Relaxed crystal structures

TlCrCl3 (I4/mcm), relaxed in r2SCAN+U:
{"group": "I4/mcm", "cell": {"a": 7.127, "c": 9.816}, "sites": [["Tl", "4a", 0, 0, 0.25], ["Cr", "4d", 0, 0.5, 0], ["Cl", "4b", 0, 0.5, 0.25], ["Cl", "8h", 0.2369, 0.7369, 0]]}

CrRuCl6 (R-3), relaxed in r2SCAN+U:
{"group": "R-3", "cell": {"a": 5.999, "c": 35.935}, "sites": [["Cr", "6c", 0, 0, 0.3333], ["Ru", "6c", 0, 0, 0.1667], ["Cl", "18f", 0.6447, 0.9998, 0.0373], ["Cl", "18f", 0.6541, 0.9996, 0.537]]}

CrRuCl6 (P2/c), relaxed in r2SCAN+U:
{"group": "P2/c", "cell": {"a": 6.311, "b": 10.428, "c": 6.093, "beta": 108.46}, "sites": [["Ru", "2e", 0, 0.0811, 0.25], ["Cr", "2e", 0, 0.4178, 0.25], ["Cl", "4g", 0.2236, 0.748, 0.9676], ["Cl", "4g", 0.2209, 0.0705, 0.998], ["Cl", "4g", 0.2226, 0.4279, 0.003]]}

CrRuCl6 (P-62m), relaxed in r2SCAN+U:
{"group": "P-62m", "cell": {"a": 6.346, "c": 11.573}, "sites": [["Ru", "2e", 0, 0, 0.1119], ["Cr", "2e", 0, 0, 0.3734], ["Cl", "3f", 0.3062, 0, 0], ["Cl", "3g", 0.2901, 0, 0.5], ["Cl", "6i", 0.712, 0, 0.2446]]}

CrRuCl6 (P21/m), relaxed in r2SCAN+U:
{"group": "P2_1/m", "cell": {"a": 12.059, "b": 10.332, "c": 6.343, "beta": 108.28}, "sites": [["Ru", "4f", 0.1242, 0.0888, -0.0028], ["Cr", "4f", 0.6263, 0.0823, 0.0032], ["Cl", "2e", 0.9883, 0.75, 0.2372], ["Cl", "2e", 0.4805, 0.75, 0.2227], ["Cl", "2e", 0.2353, 0.25, 0.2312], ["Cl", "2e", 0.7346, 0.25, 0.2268], ["Cl", "4f", -0.003, 0.074, 0.2184], ["Cl", "4f", 0.5003, 0.0727, 0.2219], ["Cl", "4f", 0.2487, 0.9295, 0.2184], ["Cl", "4f", 0.7484, 0.9229, 0.2237]]}
